Relaxed point defects in Bi2Se3O10 (C2/c)

Each is one defect in a periodic cell, named by the atoms that it adds and removes. Nearby atoms may have rearranged, and its site needn't be the most stable one. Unless it was free, the lattice is the bulk crystal's, which may come from another functional.

One Se vacancy (Bi12O60Se17, charge -4), loosely relaxed in r2SCAN:
89
Lattice="-4.8414 3.7838 -7.4423 3.1583 -7.5676 -7.4482 -7.9997 -11.3514 0.0059" pbc="T T T"
O -7.891 -11.858 -13.174
O -4.471 -8.595 -13.171
Se -2.544 -4.532 -13.058
O -1.196 -3.632 -12.708
Bi -6.288 -10.64 -12.18
O -5.983 -5.852 -12.045
O -5.978 -13.293 -11.904
O -2.873 -5.342 -11.668
O -6.668 -8.31 -11.449
O -6.49 -15.799 -11.254
Se -5.467 -7.119 -11.004
Se -5.305 -14.515 -10.893
O -3.708 -2.16 -10.724
O -7.822 -10.712 -10.636
O -3.738 -9.147 -10.201
O -8.601 -13.75 -10.053
Bi -8.835 -8.917 -10.11
Bi -0.734 -4.523 -10.137
O -5.181 -11.376 -9.882
O -5.326 -3.929 -9.759
O -6.112 -6.695 -9.471
O -5.851 -14.059 -9.37
Se -3.99 -3.04 -9.358
O -10.251 -10.36 -9.152
Se -4.033 -10.403 -9.207
O -1.72 -6.707 -9.158
Bi -7.494 -12.449 -8.924
O -2.647 -11.267 -8.874
O -10.744 -7.557 -8.875
O -2.731 -4.025 -8.89
Bi 0.634 -8.813 -8.571
Bi -7.261 -4.929 -8.586
O 0.468 -5.118 -8.305
O -7.557 -1.857 -8.316
O -7.615 -9.246 -8.194
O -4.246 -2.102 -8.019
O -4.396 -17.181 -7.842
Se -2.627 -7.148 -7.826
Se -2.786 -14.646 -7.709
O -0.103 -10.716 -7.695
O -4.472 -9.888 -7.684
O -9.553 -4.602 -7.724
Se -2.808 0.542 -7.626
O -8.025 -6.719 -7.474
O -1.642 -8.546 -7.384
O -1.638 -0.755 -7.355
O -7.966 -14.1 -7.238
Se -6.969 -8.082 -7.152
Se -6.967 -0.663 -7.187
O -5.265 -5.497 -7.065
Se -6.963 -15.48 -7.036
O -5.24 -12.931 -6.988
O -5.457 2.036 -6.907
O -2.132 -13.409 -6.717
O -2.121 -6.027 -6.614
O -10.165 -9.645 -6.548
Bi -2.509 -10.37 -6.279
Bi -10.414 -6.202 -6.343
Bi -2.364 -2.629 -6.344
O 1.014 -7.376 -6.118
O -7.008 -3.858 -6.026
O -6.979 -11.251 -5.872
Se -5.606 -4.65 -5.679
O 0.194 -4.699 -5.655
Se -5.641 -12.18 -5.598
O -7.651 -8.466 -5.634
O -3.571 -8.543 -5.478
O -3.619 -0.986 -5.539
O -4.351 -3.651 -5.26
O -4.384 -11.228 -5.034
Bi -8.853 -10.159 -4.758
Bi -0.861 -6.469 -4.833
O -1.165 -2.069 -4.517
O -5.774 -5.63 -4.352
O -5.866 -13.212 -4.312
Se -4.277 -8.159 -3.974
Se -4.203 -0.477 -3.999
O -1.657 -4.591 -3.806
O -3.021 0.724 -3.684
O -3.164 -6.867 -3.533
Se -0.531 -3.276 -3.479
O -7.041 -9.488 -3.1
O -3.687 -1.751 -2.964
O -3.691 -9.36 -2.924
Bi -4.06 -4.973 -2.539
O -8.552 -11.403 -2.222
O -1.154 -2.83 -1.962
Se -7.254 -10.474 -1.781
O -5.401 -6.494 -1.835

One Se vacancy (Bi12O60Se17, charge -6), loosely relaxed in r2SCAN:
89
Lattice="-4.8414 3.7838 -7.4423 3.1583 -7.5676 -7.4482 -7.9997 -11.3514 0.0059" pbc="T T T"
O -2.285 -4.923 -14.42
O -4.345 -8.619 -13.153
O -7.754 -11.994 -13.142
Se -2.469 -3.772 -13.137
O -8.626 -15.201 -12.637
Bi -6.236 -10.7 -12.205
O -6.063 -5.821 -11.995
O -5.864 -13.41 -11.853
O -2.77 -4.68 -11.706
O -6.61 -8.32 -11.467
Se -5.443 -7.106 -11.036
Se -5.229 -14.594 -10.782
O -7.759 -10.701 -10.67
O -3.855 -2.022 -10.675
Bi -0.841 -4.45 -10.423
O -8.679 -13.658 -10.244
O -3.888 -9.118 -10.13
Bi -8.746 -8.92 -10.098
O -5.09 -11.499 -9.874
O -5.322 -3.956 -9.766
O -6.038 -6.727 -9.476
Se -4.044 -2.986 -9.352
O -5.921 -14.144 -9.316
O -1.959 -6.642 -9.259
O -10.053 -10.482 -9.159
Se -4.058 -10.427 -9.174
Bi -7.591 -12.54 -8.953
O -2.581 -11.141 -8.866
O -10.799 -7.791 -8.864
O -2.719 -3.892 -8.926
Bi -7.236 -4.961 -8.631
Bi 0.642 -8.563 -8.284
O 0.522 -5.355 -8.284
O -7.597 -1.656 -8.323
O -7.475 -9.285 -8.216
O -4.348 -2.122 -7.973
Se -2.804 -7.098 -7.905
O -4.265 -17.253 -7.801
O -9.477 -4.515 -7.845
Se -2.751 -14.679 -7.715
Se -2.713 0.491 -7.652
O -4.542 -10.006 -7.638
O -1.852 -8.524 -7.492
O -7.911 -6.777 -7.498
O -8.072 -14.269 -7.395
O -0.079 -10.531 -7.449
O -1.652 -0.894 -7.404
Se -6.947 -0.52 -7.163
Se -7.008 -15.619 -7.107
Se -6.863 -8.133 -7.133
O -5.215 -5.454 -7.118
O -5.225 -13.076 -6.915
O -2.125 -13.45 -6.666
O -2.245 -6.019 -6.664
O -9.977 -9.758 -6.583
Bi -2.509 -10.319 -6.285
Bi -10.291 -6.364 -6.257
Bi -2.379 -2.694 -6.275
O 0.436 -7.668 -6.193
O -7.076 -3.968 -6.069
O -6.953 -11.359 -5.849
O 0.157 -4.755 -5.662
Se -5.635 -4.686 -5.715
Se -5.608 -12.269 -5.557
O -7.565 -8.539 -5.633
O -3.605 -0.98 -5.594
O -3.64 -8.532 -5.412
O -4.478 -3.612 -5.222
O -4.35 -11.293 -5.033
Bi -0.909 -6.539 -4.965
Bi -8.833 -10.253 -4.679
O -1.143 -1.966 -4.539
O -5.763 -5.739 -4.441
O -5.813 -13.248 -4.226
Se -4.202 -0.465 -4.04
Se -4.343 -8.243 -3.882
O -1.84 -4.4 -3.847
O -3.03 0.784 -3.775
O -9.499 -8.328 -3.736
Se -0.656 -3.207 -3.416
O -3.27 -6.966 -3.34
O -6.881 -9.577 -3.05
O -3.719 -1.678 -2.995
O -3.7 -9.487 -2.909
Bi -4.093 -4.953 -2.579
O -8.593 -11.313 -2.237
O -1.23 -2.712 -1.905
O -5.575 -6.339 -1.804
Se -7.2 -10.554 -1.749

One Se vacancy (Bi12O60Se17, charge +1, atomic moments summing to 0.9 μB), loosely relaxed in r2SCAN:
89
Lattice="-4.8414 3.7838 -7.4423 3.1583 -7.5676 -7.4482 -7.9997 -11.3514 0.0059" pbc="T T T"
O -4.545 -8.497 -13.112
Se -2.487 -4.578 -13.024
O -8.457 -12.257 -12.911
O -1.185 -3.658 -12.557
Bi -5.634 -10.237 -12.273
O -5.996 -13.332 -12.002
O -5.972 -5.842 -12.015
O -2.759 -5.496 -11.671
Se -9.17 -11.78 -11.446
O -6.484 -8.345 -11.245
O -0.011 -6.743 -11.076
Se -5.417 -14.508 -10.919
O -7.974 -10.597 -10.939
Se -5.351 -7.019 -10.941
O -3.764 -2.147 -10.752
O -3.749 -9.73 -10.72
O -8.734 -13.029 -10.338
Bi -0.914 -4.925 -10.037
Bi -8.633 -8.623 -9.915
O -5.477 -3.755 -9.673
O -5.301 -11.533 -9.633
O -6.2 -14.149 -9.445
O -5.978 -6.591 -9.415
Se -3.983 -10.588 -9.32
Se -4.069 -2.949 -9.333
O -9.996 -10.29 -9.192
O -1.964 -6.685 -9.171
O -10.693 -7.573 -8.974
O -2.655 -11.49 -8.891
O -2.841 -3.975 -8.897
Bi -7.427 -12.434 -8.676
Bi 0.745 -8.697 -8.559
Bi -7.269 -4.999 -8.548
O 0.473 -5.47 -8.298
O -7.568 -1.684 -8.255
O -7.38 -9.436 -8.212
O -4.201 -9.619 -7.997
O -4.211 -1.943 -8.025
O -4.394 -17.338 -7.815
Se -2.665 -14.631 -7.735
Se -10.669 -10.71 -7.678
O -8.043 -6.973 -7.668
Se -2.738 -7.05 -7.687
O -0.17 -2.978 -7.657
O -0.103 -10.528 -7.508
O -9.639 -4.65 -7.351
O -9.536 -12.017 -7.285
Se -7.031 -15.609 -7.208
O -1.619 -8.357 -7.237
Se -6.85 -8.178 -7.163
Se -6.995 -0.514 -7.166
O -5.442 -5.561 -6.92
O -5.345 2.105 -6.94
O -2.051 -13.479 -6.649
O -10.086 -9.519 -6.601
O -2.171 -5.86 -6.619
Bi -2.388 -10.236 -6.361
Bi -2.436 -2.588 -6.363
Bi -10.503 -6.459 -6.298
O -6.564 -12.447 -6.043
O 1.044 -7.447 -6.018
O -6.941 -3.658 -6.028
O 0.252 -4.676 -5.726
O -4.821 -13.008 -5.645
O -7.509 -8.577 -5.649
Se -5.644 -4.599 -5.587
O -6.534 -11.289 -5.511
O -3.789 -8.731 -5.49
O -3.605 -0.906 -5.505
O -4.293 -3.708 -5.236
O -4.423 -11.98 -4.988
Bi -8.871 -10.119 -4.761
Bi -0.836 -6.445 -4.847
O -1.186 -2.075 -4.531
O -5.919 -5.452 -4.197
Se -4.332 -8.212 -3.963
Se -4.282 -0.508 -3.988
O -9.685 -8.249 -3.933
O -1.651 -4.6 -3.811
O -3.191 -6.893 -3.688
Se -0.593 -3.247 -3.45
O -7.118 -9.453 -3.075
O -3.69 -9.4 -2.905
O -3.697 -1.685 -2.909
Bi -3.973 -4.993 -2.658
O -8.498 -11.501 -2.294
O -1.311 -2.864 -1.947
Se -7.245 -10.52 -1.815
O -5.085 -6.704 -1.783

One Se vacancy (Bi12O60Se17, charge -1, atomic moments summing to 0.8 μB), loosely relaxed in r2SCAN:
89
Lattice="-4.8414 3.7838 -7.4423 3.1583 -7.5676 -7.4482 -7.9997 -11.3514 0.0059" pbc="T T T"
O -7.111 -9.797 -13.767
O -8.468 -12.109 -13.644
Se -2.376 -4.515 -13.163
O -4.741 -8.459 -13.108
O -9.098 -14.899 -12.701
O -6.132 -13.351 -12.196
Bi -5.73 -10.322 -11.927
O -5.911 -5.799 -11.927
O -2.696 -5.415 -11.824
O -6.442 -8.307 -11.157
Se -5.584 -14.428 -10.964
Se -5.284 -6.997 -10.894
O -3.567 -2.367 -10.891
O -7.611 -10.748 -10.725
O -3.764 -9.594 -10.516
Bi -8.711 -8.936 -10.214
Bi -0.799 -4.741 -10.079
O -5.543 -3.573 -9.753
O -6.605 -14.009 -9.683
O -5.117 -11.647 -9.698
O -5.858 -6.501 -9.369
Se -4.002 -3.039 -9.44
O -1.218 -2.238 -9.348
Se -3.894 -10.639 -9.231
O -1.723 -6.646 -9.188
O -9.766 -10.598 -9.118
O -10.711 -7.859 -9.027
O -3.03 -4.296 -8.977
Bi -7.614 -12.127 -8.873
O -2.465 -11.408 -8.875
O -3.428 -14.456 -8.666
Bi 0.685 -8.67 -8.624
Bi -7.217 -4.91 -8.579
O -7.467 -9.305 -8.254
O 0.469 -5.231 -8.318
O -4.054 -1.944 -8.193
O -4.243 -9.809 -7.835
Se -2.61 -6.948 -7.763
Se -10.661 -10.654 -7.65
O -8.043 -6.813 -7.64
O -9.485 -4.575 -7.496
O -8.098 -14.165 -7.365
O -0.062 -10.426 -7.443
O -1.589 -8.302 -7.279
Se -6.952 -15.441 -7.166
Se -2.813 -14.866 -7.234
Se -6.905 -8.088 -7.219
Se -7.125 -0.534 -7.106
O -5.231 2.161 -7.07
O -5.211 -13.034 -6.959
O -9.587 -11.846 -6.94
O -5.441 -5.572 -6.853
O -10.11 -9.372 -6.672
O -2.039 -5.787 -6.657
Bi -10.419 -6.548 -6.57
Bi -2.395 -2.541 -6.473
Bi -2.408 -10.163 -6.241
O 1.133 -7.41 -6.198
O -6.88 -11.255 -5.964
O -6.772 -3.508 -5.924
O -7.571 -8.46 -5.687
O 0.439 -4.697 -5.679
Se -5.554 -12.187 -5.613
Se -5.58 -4.576 -5.542
O -3.828 -1.039 -5.54
O -3.493 -8.387 -5.345
O -4.107 -3.842 -5.23
O -4.265 -11.234 -5.106
Bi -0.632 -6.465 -4.974
Bi -8.767 -10.167 -4.913
O -1.231 -2.149 -4.562
O -5.802 -13.136 -4.263
O -5.852 -5.367 -4.109
Se -4.318 -0.452 -4.019
O -9.667 -8.288 -3.926
Se -4.338 -8.145 -3.874
O -1.545 -4.682 -3.828
O -3.129 0.793 -3.743
Se -0.607 -3.244 -3.444
O -6.98 -9.775 -3.285
O -3.391 -6.823 -3.234
O -3.755 -1.678 -2.931
O -3.699 -9.352 -2.849
Bi -3.746 -4.651 -2.782
O -0.482 -0.408 -2.491
Se -7.223 -10.787 -1.996
O -1.56 -2.982 -2.024
O -3.007 -5.398 -0.799
O -7.586 -9.966 -0.614

One Se vacancy (Bi12O60Se17, charge -3, atomic moments summing to 0.9 μB), loosely relaxed in r2SCAN:
89
Lattice="-4.8414 3.7838 -7.4423 3.1583 -7.5676 -7.4482 -7.9997 -11.3514 0.0059" pbc="T T T"
O -7.97 -11.812 -13.294
O -4.563 -8.573 -13.162
Se -2.536 -4.483 -13.072
O -9.176 -14.935 -12.755
Bi -6.194 -10.566 -12.092
O -6.07 -13.271 -11.951
O -6.007 -5.901 -12.016
O -2.853 -5.272 -11.667
O -6.589 -8.392 -11.331
Se -5.415 -7.133 -10.983
Se -5.351 -14.49 -10.943
O -7.844 -10.745 -10.711
O -3.702 -2.175 -10.745
O -3.684 -9.13 -10.216
Bi -8.873 -8.951 -10.139
Bi -0.742 -4.548 -10.124
O -8.651 -13.77 -10.023
O -5.187 -11.311 -9.938
O -5.319 -3.932 -9.775
O -5.871 -14.037 -9.412
O -6.039 -6.703 -9.443
Se -3.976 -3.047 -9.372
O -10.264 -10.391 -9.164
Se -4.009 -10.383 -9.23
O -1.692 -6.709 -9.142
Bi -7.529 -12.473 -8.92
O -2.656 -11.295 -8.904
O -10.752 -7.549 -8.858
O -2.738 -4.055 -8.896
Bi 0.627 -8.784 -8.576
Bi -7.186 -4.957 -8.606
O 0.471 -5.101 -8.288
O -7.63 -1.836 -8.305
O -7.644 -9.275 -8.219
O -4.235 -2.11 -8.035
O -4.314 -17.061 -7.916
Se -2.628 -7.128 -7.821
O -0.117 -10.68 -7.666
O -4.458 -9.88 -7.71
O -9.479 -4.573 -7.682
Se -2.67 -14.638 -7.615
Se -2.82 0.534 -7.629
O -8.034 -6.736 -7.505
O -1.646 -8.525 -7.36
O -1.633 -0.743 -7.33
O -7.948 -14.076 -7.219
Se -6.989 -8.112 -7.182
Se -7.025 -0.654 -7.175
Se -6.976 -15.477 -7.006
O -5.21 -12.95 -7.017
O -5.287 -5.512 -7.028
O -5.472 2.065 -6.908
O -2.086 -13.359 -6.682
O -10.187 -9.634 -6.562
O -2.14 -6.012 -6.604
Bi -10.411 -6.258 -6.416
Bi -2.494 -10.351 -6.298
Bi -2.356 -2.637 -6.34
O 1.022 -7.319 -6.124
O -6.961 -3.798 -5.969
O -6.933 -11.25 -5.892
O -7.681 -8.471 -5.662
Se -5.613 -12.205 -5.623
Se -5.602 -4.66 -5.639
O 0.121 -4.666 -5.644
O -3.575 -8.559 -5.452
O -3.646 -1.022 -5.542
O -4.297 -3.734 -5.194
O -4.335 -11.285 -5.042
Bi -8.855 -10.172 -4.792
Bi -0.858 -6.465 -4.833
O -1.187 -2.094 -4.497
O -5.863 -13.245 -4.346
O -5.811 -5.645 -4.316
Se -4.202 -0.493 -4
Se -4.294 -8.213 -3.948
O -9.658 -8.235 -3.833
O -1.684 -4.618 -3.741
O -3.007 0.695 -3.69
O -3.213 -6.897 -3.483
Se -0.554 -3.29 -3.447
O -7.001 -9.519 -3.176
O -3.696 -1.768 -2.955
O -3.678 -9.398 -2.897
Bi -4.062 -4.975 -2.593
O -8.565 -11.345 -2.192
O -1.164 -2.814 -1.936
Se -7.235 -10.439 -1.818
O -5.49 -6.528 -1.778

One Se vacancy (Bi12O60Se17, charge -5, atomic moments summing to 0.8 μB), loosely relaxed in r2SCAN:
89
Lattice="-4.8414 3.7838 -7.4423 3.1583 -7.5676 -7.4482 -7.9997 -11.3514 0.0059" pbc="T T T"
O -2.279 -5.228 -14.404
O -7.779 -11.935 -13.159
O -4.392 -8.649 -13.158
Se -2.476 -4.126 -13.129
O -8.735 -15.172 -12.655
Bi -6.233 -10.643 -12.201
O -6.018 -5.806 -12.025
O -5.9 -13.349 -11.863
O -2.798 -4.966 -11.706
O -6.623 -8.285 -11.479
Se -5.438 -7.085 -11.033
Se -5.264 -14.545 -10.806
O -7.769 -10.677 -10.667
O -3.783 -2.092 -10.723
Bi -0.801 -4.492 -10.287
O -8.654 -13.694 -10.175
O -3.854 -9.084 -10.118
Bi -8.766 -8.895 -10.102
O -5.1 -11.448 -9.894
O -5.315 -3.948 -9.781
O -6.052 -6.7 -9.479
Se -4.022 -3.004 -9.367
O -5.916 -14.089 -9.325
O -10.065 -10.453 -9.151
Se -4.046 -10.404 -9.181
O -1.857 -6.658 -9.213
Bi -7.582 -12.478 -8.956
O -2.581 -11.145 -8.884
O -2.72 -3.931 -8.909
O -10.799 -7.732 -8.848
Bi -7.238 -4.941 -8.634
Bi 0.634 -8.716 -8.435
O 0.469 -5.209 -8.335
O -7.588 -1.755 -8.324
O -7.502 -9.247 -8.204
O -4.317 -2.1 -8.015
Se -2.725 -7.105 -7.865
O -9.538 -4.563 -7.834
O -4.358 -17.301 -7.741
Se -2.79 -14.676 -7.699
O -4.521 -9.986 -7.64
Se -2.731 0.53 -7.645
O -0.096 -10.62 -7.522
O -7.928 -6.737 -7.472
O -1.755 -8.515 -7.428
O -1.661 -0.843 -7.378
O -8.059 -14.183 -7.325
Se -6.96 -0.603 -7.173
Se -6.997 -15.531 -7.111
Se -6.883 -8.102 -7.125
O -5.202 -5.411 -7.133
O -5.263 -13.04 -6.917
O -2.135 -13.436 -6.692
O -10.015 -9.706 -6.57
O -2.19 -6.001 -6.641
Bi -2.511 -10.34 -6.274
Bi -10.297 -6.288 -6.296
Bi -2.398 -2.66 -6.305
O 0.61 -7.565 -6.24
O -7.074 -3.96 -6.049
O -6.964 -11.307 -5.825
Se -5.623 -4.667 -5.715
O 0.226 -4.74 -5.67
O -7.584 -8.503 -5.618
O -3.618 -0.959 -5.574
Se -5.631 -12.241 -5.549
O -3.635 -8.546 -5.431
O -4.469 -3.589 -5.219
O -4.356 -11.286 -5.027
Bi -0.863 -6.497 -4.929
Bi -8.831 -10.19 -4.701
O -5.735 -5.735 -4.45
O -1.16 -2.015 -4.537
O -5.841 -13.222 -4.221
Se -4.213 -0.436 -4.032
Se -4.332 -8.249 -3.902
O -1.762 -4.498 -3.882
O -9.565 -8.27 -3.76
O -3.044 0.802 -3.756
Se -0.619 -3.253 -3.462
O -3.247 -6.971 -3.376
O -6.972 -9.533 -2.995
O -3.705 -1.664 -2.984
O -3.69 -9.483 -2.917
Bi -4.106 -4.999 -2.564
O -8.602 -11.371 -2.211
O -1.25 -2.805 -1.949
O -5.57 -6.384 -1.813
Se -7.248 -10.551 -1.715

One O vacancy (Bi12O59Se18, charge +2), loosely relaxed in r2SCAN:
89
Lattice="-4.8414 3.7838 -7.4423 3.1583 -7.5676 -7.4482 -7.9997 -11.3514 0.0059" pbc="T T T"
O -4.718 -8.478 -13.17
O -8.048 -12.389 -13.033
Se -2.495 -4.577 -13.026
O -1.163 -3.646 -12.601
Bi -5.662 -10.231 -12.142
O -5.85 -13.461 -12.013
O -5.951 -5.861 -11.953
O -2.731 -5.492 -11.671
Se -8.945 -12.01 -11.595
O -6.465 -8.367 -11.182
O -7.967 -10.65 -11.091
O -0.032 -6.879 -10.954
Se -5.316 -7.06 -10.922
O -3.759 -9.684 -10.746
O -3.812 -1.99 -10.695
O -8.427 -13.165 -10.456
Bi -8.858 -8.766 -10.088
Bi -0.89 -4.972 -10.018
O -5.426 -11.342 -9.763
O -5.305 -3.877 -9.779
O -5.918 -14.162 -9.407
O -5.922 -6.602 -9.379
Se -4.035 -10.524 -9.332
Se -4.024 -2.904 -9.336
O -9.922 -10.487 -9.191
O -2.13 -6.587 -9.172
O -10.769 -7.877 -8.961
O -2.783 -11.527 -8.94
O -2.681 -3.781 -8.923
Bi -7.083 -4.923 -8.655
Bi -7.247 -12.505 -8.622
Bi 0.724 -8.654 -8.586
O -7.573 -9.252 -8.279
O -7.685 -1.666 -8.291
O 0.429 -5.525 -8.239
O -4.236 -9.568 -8.005
O -4.336 -2.046 -7.956
Se -2.712 0.55 -7.715
O -8.053 -14.356 -7.609
Se -3.245 -14.331 -7.625
O -0.105 -10.502 -7.555
Se -2.773 -6.992 -7.64
O -8.067 -6.738 -7.585
O -1.583 -8.252 -7.262
Se -7.01 -15.684 -7.154
Se -7.002 -8.081 -7.188
O -1.621 -0.739 -7.244
Se -7.073 -0.522 -7.179
O -5.289 -12.926 -7.072
O -5.339 -5.426 -6.994
O -5.381 2.125 -6.952
O -10.174 -9.604 -6.582
O -2.194 -5.782 -6.588
O -2.369 -13.47 -6.527
Bi -2.358 -10.136 -6.326
Bi -2.47 -2.619 -6.324
Bi -10.339 -6.865 -6.139
O -6.978 -11.289 -6.037
O 1.059 -7.392 -5.957
O -6.997 -3.71 -5.954
O -7.795 -8.48 -5.714
O 0.202 -4.665 -5.679
Se -5.604 -12.12 -5.63
Se -5.656 -4.611 -5.586
O -3.661 -0.962 -5.458
O -3.491 -8.446 -5.4
O -4.346 -11.153 -5.183
O -4.356 -3.685 -5.113
Bi -8.834 -10.254 -4.821
Bi -0.863 -6.406 -4.844
O -1.191 -2.042 -4.52
O -5.819 -13.153 -4.36
O -5.867 -5.604 -4.276
O -9.699 -8.289 -3.94
Se -4.298 -8.198 -3.914
Se -4.332 -0.588 -3.938
O -1.749 -4.549 -3.785
Se -8.458 -7.078 -3.474
O -3.254 -6.877 -3.373
Se -0.595 -3.227 -3.45
O -6.857 -9.727 -3.296
O -3.693 -9.395 -2.862
O -3.761 -1.794 -2.861
Bi -3.949 -4.864 -2.724
O -8.562 -11.285 -2.182
Se -7.108 -10.548 -1.875
O -1.242 -2.786 -1.939
O -5.556 -6.715 -1.58
O -7.113 -9.583 -0.526

One O vacancy (Bi12O59Se18, charge -2), loosely relaxed in r2SCAN:
89
Lattice="-4.8414 3.7838 -7.4423 3.1583 -7.5676 -7.4482 -7.9997 -11.3514 0.0059" pbc="T T T"
O -2.193 -4.916 -14.406
O -4.205 -8.732 -13.143
Se -2.461 -3.929 -13.014
O -8.351 -12.389 -12.907
O -8.521 -15.353 -12.487
Bi -5.723 -10.118 -12.271
O -5.849 -13.543 -11.924
O -6.113 -5.755 -11.944
O -2.664 -4.996 -11.667
Se -9.04 -11.899 -11.423
O -6.452 -8.268 -11.364
O -7.961 -10.531 -11.146
Se -5.341 -6.924 -10.995
O -3.855 -9.533 -10.556
O -3.809 -1.995 -10.592
O -8.438 -13.059 -10.328
Bi -0.811 -4.831 -10.344
Bi -8.835 -8.713 -9.976
O -5.357 -11.485 -9.709
O -5.288 -3.946 -9.711
O -5.921 -6.615 -9.425
O -5.92 -14.198 -9.321
Se -4.088 -10.527 -9.255
O -2.033 -6.574 -9.324
Se -4.016 -2.975 -9.275
O -9.833 -10.524 -9.22
O -2.711 -11.364 -8.861
O -10.812 -7.934 -8.871
O -2.648 -3.821 -8.898
Bi -7.224 -4.945 -8.602
Bi -7.229 -12.601 -8.451
O -7.436 -9.374 -8.303
O -7.462 -1.647 -8.305
Bi 0.734 -8.531 -8.233
O 0.554 -5.65 -8.24
O -4.348 -2.16 -7.869
O -4.419 -9.716 -7.845
Se -2.745 -6.968 -7.845
O -8.069 -6.916 -7.822
Se -2.623 0.441 -7.738
Se -2.525 -14.561 -7.591
O -0.007 -3.128 -7.567
O -1.771 -8.392 -7.508
O -0.041 -10.55 -7.363
O -1.598 -0.92 -7.375
Se -6.881 -15.804 -7.207
Se -6.958 -8.142 -7.213
Se -6.873 -0.5 -7.204
O -9.251 -4.281 -7.07
O -5.34 -13.131 -6.848
O -10 -9.766 -6.653
O -2.079 -5.888 -6.694
O -5.843 -5.331 -6.741
O -2.113 -13.228 -6.553
Bi -2.492 -10.18 -6.365
Bi -10.328 -6.585 -6.179
Bi -2.477 -2.73 -6.206
O -6.923 -11.27 -5.989
O 0.528 -7.799 -6.041
O -7.771 -8.487 -5.753
O 0.468 -4.829 -5.66
Se -5.618 -12.182 -5.521
O -3.665 -8.486 -5.484
O -3.663 -0.992 -5.549
Se -5.89 -4.32 -5.372
O -4.299 -11.264 -5.128
O -4.257 -3.857 -5.141
Bi -0.814 -6.46 -4.914
Bi -8.831 -10.313 -4.739
O -1.135 -1.884 -4.53
O -5.899 -13.049 -4.142
Se -4.346 -8.091 -3.966
O -5.922 -5.381 -4.044
Se -4.298 -0.525 -4.009
O -1.748 -4.337 -3.944
O -3.145 0.805 -3.735
O -9.412 -8.462 -3.618
O -3.223 -6.801 -3.569
Se -0.623 -3.108 -3.416
O -6.756 -9.85 -3.295
Se -8.366 -7.09 -3.346
O -3.795 -9.302 -2.896
O -3.753 -1.685 -2.948
Bi -3.992 -4.853 -2.721
O -8.581 -11.32 -2.235
Se -7.13 -10.61 -1.869
O -1.294 -2.733 -1.907
O -5.132 -6.555 -1.678
O -7.215 -9.589 -0.572

One O vacancy (Bi12O59Se18, charge -4), loosely relaxed in r2SCAN:
89
Lattice="-4.8414 3.7838 -7.4423 3.1583 -7.5676 -7.4482 -7.9997 -11.3514 0.0059" pbc="T T T"
O -2.08 -4.928 -14.425
O -4.166 -8.956 -13.265
Se -2.246 -3.885 -13.057
O -8.425 -12.187 -12.839
O -8.444 -15.211 -12.552
Bi -5.859 -10.279 -12.63
O -6.135 -5.61 -11.981
O -5.895 -13.584 -11.869
O -2.552 -4.936 -11.714
O -6.584 -8.1 -11.548
Se -9.125 -11.759 -11.335
O -8.026 -10.432 -11.049
Se -5.504 -6.861 -10.975
Se -5.31 -14.671 -10.714
O -3.764 -2.051 -10.603
O -4.014 -9.519 -10.492
O -8.519 -12.95 -10.272
Bi -0.746 -4.798 -10.348
Bi -8.754 -8.568 -9.951
O -5.249 -11.719 -9.652
O -5.254 -3.988 -9.645
O -6.183 -6.602 -9.448
O -6.232 -14.309 -9.322
Se -4.075 -10.614 -9.274
O -1.958 -6.59 -9.325
Se -3.979 -3.012 -9.271
O -9.848 -10.404 -9.166
O -2.583 -11.304 -9.03
O -2.604 -3.849 -8.883
O -10.774 -7.765 -8.812
Bi -7.275 -12.565 -8.41
Bi -7.434 -4.751 -8.43
O -7.286 -1.699 -8.419
O -7.386 -9.289 -8.3
O 0.484 -5.579 -8.252
Bi 0.767 -8.614 -8.175
O -4.252 -17.085 -8.084
Se -2.987 -14.181 -7.95
Se -2.708 -7.053 -7.881
O -4.273 -2.137 -7.887
O -4.413 -9.939 -7.788
O -8.14 -6.881 -7.694
Se -2.613 0.509 -7.702
O -1.769 -8.486 -7.538
O -0.061 -3.066 -7.453
O -1.581 -0.864 -7.352
O 0.049 -10.649 -7.344
Se -6.925 -15.774 -7.187
Se -6.936 -8.061 -7.182
Se -6.775 -0.598 -7.238
O -5.789 -5.18 -6.822
O -5.418 -13.249 -6.731
O -2.271 -13.125 -6.679
O -2.099 -6.007 -6.667
O -9.972 -9.709 -6.618
O -8.734 -4.394 -6.603
Bi -2.503 -10.293 -6.297
Bi -10.253 -6.156 -6.297
Bi -2.473 -2.725 -6.195
O 0.577 -7.801 -6.112
O -6.929 -11.293 -5.999
O -7.621 -8.537 -5.703
O 0.461 -4.877 -5.657
Se -5.668 -12.23 -5.459
O -3.807 -8.646 -5.504
O -3.633 -0.959 -5.55
Se -5.884 -4.333 -5.344
O -4.325 -11.341 -5.087
O -4.268 -3.803 -5.108
Bi -0.766 -6.606 -4.933
Bi -8.803 -10.325 -4.761
O -1.117 -1.932 -4.531
O -5.83 -5.547 -4.146
O -5.989 -12.995 -4.036
Se -4.376 -8.16 -3.964
O -1.728 -4.389 -3.977
Se -4.278 -0.498 -4.006
O -3.137 0.849 -3.771
O -3.169 -6.906 -3.676
O -9.401 -8.53 -3.597
Se -0.597 -3.187 -3.443
O -6.804 -9.836 -3.313
O -3.702 -1.636 -2.951
O -3.854 -9.358 -2.871
Bi -3.955 -4.992 -2.761
O -8.567 -11.397 -2.268
Se -7.181 -10.58 -1.873
O -1.219 -2.807 -1.915
O -4.794 -6.749 -1.641
